Relaxed point defects in FeNiCo2 (P4/mmm)

Each is one defect in a periodic cell, named by the atoms that it adds and removes. Nearby atoms may have rearranged, and its site needn't be the most stable one. Unless it was free, the lattice is the bulk crystal's, which may come from another functional.

Cu in place of one Fe atom (Co32CuFe15Ni16, net moment 109.7 μB), relaxed in r2SCAN:
64
Lattice="-6.9675 -6.9675 0 6.9675 -6.9675 0 0 6.9675 7.2189" pbc="T T T"
Fe 0 -10.441 0
Ni -1.74 -8.707 0
Ni 1.74 -8.707 0
Fe -3.474 -6.967 0
Fe 0 -6.967 0
Fe 3.474 -6.967 0
Ni -5.229 -5.229 0
Ni -1.74 -5.228 0
Ni 1.74 -5.228 0
Ni 5.229 -5.229 0
Fe -3.484 -3.484 0
Fe 0 -3.494 0
Fe 3.484 -3.484 0
Ni -1.738 -1.738 0
Ni 1.738 -1.738 0
Cu 0 0 0
Co 0 -12.194 1.8
Co 0 -8.708 1.804
Co -5.226 -6.967 1.8
Co -1.741 -6.967 1.804
Co 1.741 -6.967 1.804
Co 5.226 -6.967 1.8
Co -3.478 -5.224 1.81
Co 0 -5.227 1.804
Co 3.478 -5.224 1.81
Co -5.224 -3.478 1.81
Co -1.744 -3.49 1.81
Co 1.744 -3.49 1.81
Co 5.224 -3.478 1.81
Co -3.49 -1.744 1.81
Co 0 -1.741 1.8
Co 3.49 -1.744 1.81
Ni -1.735 -8.703 3.617
Ni 1.735 -8.703 3.617
Fe 0 -6.967 3.599
Ni -1.735 -5.232 3.617
Ni 1.735 -5.232 3.617
Fe -3.484 -3.484 3.609
Fe 0 -3.484 3.609
Fe 3.484 -3.484 3.609
Ni -1.735 -1.735 3.602
Ni 1.735 -1.735 3.602
Fe -3.484 0 3.609
Fe 0 0 3.62
Fe 3.484 0 3.609
Ni -1.735 1.735 3.602
Ni 1.735 1.735 3.602
Fe 0 3.484 3.609
Co 0 -5.226 5.419
Co -1.744 -3.478 5.409
Co 1.744 -3.478 5.409
Co -3.478 -1.744 5.409
Co 0 -1.741 5.415
Co 3.478 -1.744 5.409
Co -5.226 0 5.419
Co -1.741 0 5.415
Co 1.741 0 5.415
Co 5.226 0 5.419
Co -3.478 1.744 5.409
Co 0 1.741 5.415
Co 3.478 1.744 5.409
Co -1.744 3.478 5.409
Co 1.744 3.478 5.409
Co 0 5.226 5.419

Cu in place of one Co atom (Co31CuFe16Ni16, net moment 110.6 μB), relaxed in r2SCAN:
64
Lattice="-6.9675 -6.9675 0 6.9675 -6.9675 0 0 6.9675 7.2189" pbc="T T T"
Ni -1.722 -12.193 0.015
Ni -5.213 -8.709 0
Ni -1.747 -8.706 0
Ni 5.221 -8.708 0.001
Fe -3.475 -6.96 0
Fe 0.003 -6.97 0
Fe 3.481 -6.961 0
Ni -5.237 -5.224 0.014
Ni -1.733 -5.223 0.002
Ni 1.741 -5.223 0.003
Fe 0.003 -3.477 0
Fe 3.482 -3.487 0
Co -1.744 -10.434 1.806
Co 1.753 -10.431 1.806
Co -3.48 -8.708 1.806
Co 0.003 -8.702 1.806
Co -1.74 -6.964 1.806
Co 1.746 -6.964 1.806
Cu -6.962 -5.223 1.807
Co -3.481 -5.223 1.806
Co 0.003 -5.223 1.806
Co 3.489 -5.224 1.806
Co -1.74 -3.482 1.806
Co 1.747 -3.482 1.806
Co -3.481 -1.738 1.806
Co 0.004 -1.744 1.806
Co -1.743 -0.015 1.806
Co 1.751 -0.015 1.806
Fe 0.004 -10.421 3.624
Fe -3.474 -6.96 3.612
Fe 0.003 -6.969 3.612
Fe 3.482 -6.96 3.612
Ni -5.236 -5.224 3.598
Ni -1.734 -5.223 3.61
Ni 1.741 -5.223 3.61
Fe -3.474 -3.486 3.613
Fe 0.004 -3.477 3.612
Fe 3.483 -3.487 3.613
Ni -5.214 -1.737 3.613
Ni -1.746 -1.74 3.612
Ni 1.754 -1.742 3.612
Ni 5.222 -1.738 3.612
Fe 0.005 -0.026 3.624
Ni -1.723 1.742 3.598
Co -1.738 -6.964 5.415
Co -3.479 -5.224 5.417
Co 0.004 -5.222 5.411
Co -5.22 -3.483 5.415
Co -1.739 -3.483 5.416
Co 1.747 -3.483 5.416
Co -6.963 -1.741 5.414
Co -3.48 -1.739 5.416
Co 0.004 -1.74 5.416
Co 3.488 -1.739 5.415
Co -5.222 0.004 5.416
Co -1.738 0.004 5.415
Co 1.746 0.004 5.415
Co -3.48 1.743 5.415
Co 0.004 1.745 5.42
Co -1.739 3.485 5.415
Fe 0.004 -3.453 7.207
Ni 1.754 -1.738 7.218
Fe -3.474 3.481 7.218
Fe 0.004 6.94 7.206

Cu in place of one Ni atom (Co32CuFe16Ni15, net moment 111.6 μB), relaxed in r2SCAN:
64
Lattice="-6.9675 -6.9675 0 6.9675 -6.9675 0 0 6.9675 7.2189" pbc="T T T"
Ni -1.736 -12.191 0.001
Fe -3.478 -10.447 0.001
Fe -0.011 -10.435 0.001
Ni -5.222 -8.705 0.001
Ni -1.737 -8.707 0.001
Ni 1.745 -8.71 0.001
Fe -3.466 -6.981 0.001
Fe 0.003 -6.966 0.001
Fe 3.488 -6.967 0.001
Cu -5.221 -5.223 0.001
Ni -1.742 -5.224 0.001
Ni 1.747 -5.223 0.001
Fe -3.465 -3.466 0.001
Fe 0.002 -3.481 0.001
Ni -1.737 -1.74 0.001
Fe -0.011 -0.012 0.001
Co -1.739 -10.449 1.807
Co -3.48 -8.708 1.807
Co 0.004 -8.706 1.807
Co -1.737 -6.965 1.807
Co 1.746 -6.967 1.803
Co -3.48 -5.223 1.811
Co 0.002 -5.223 1.803
Co 3.49 -5.223 1.802
Co -5.222 -3.482 1.811
Co -1.737 -3.482 1.807
Co 1.746 -3.48 1.802
Co -3.48 -1.739 1.807
Co 0.004 -1.741 1.807
Co -1.739 0.002 1.807
Co 1.746 0.002 1.811
Co 0.004 1.744 1.811
Ni -1.737 -8.707 3.611
Fe 0.005 -6.964 3.608
Ni -1.739 -5.224 3.611
Ni 1.747 -5.223 3.599
Fe -3.48 -3.481 3.614
Fe 0.004 -3.483 3.608
Fe 3.488 -3.481 3.608
Ni -5.223 -1.74 3.611
Ni -1.737 -1.739 3.611
Ni 1.745 -1.74 3.611
Fe -3.481 0.002 3.608
Fe 0.005 0.004 3.614
Fe 3.487 0.002 3.614
Ni -1.739 1.743 3.611
Ni 1.747 1.745 3.623
Fe 0.004 3.485 3.614
Co -1.739 -6.965 5.415
Co 1.746 -6.965 5.411
Co -3.478 -5.223 5.419
Co 0.004 -5.223 5.411
Co 3.488 -5.223 5.411
Co -5.222 -3.48 5.419
Co -1.739 -3.481 5.414
Co 1.746 -3.481 5.411
Co -6.964 -1.741 5.415
Co -3.48 -1.741 5.414
Co 0.004 -1.739 5.415
Co 3.488 -1.738 5.414
Co -1.737 0.002 5.414
Co 1.746 0 5.419
Co 0.002 1.744 5.419
Co -1.737 3.486 5.414
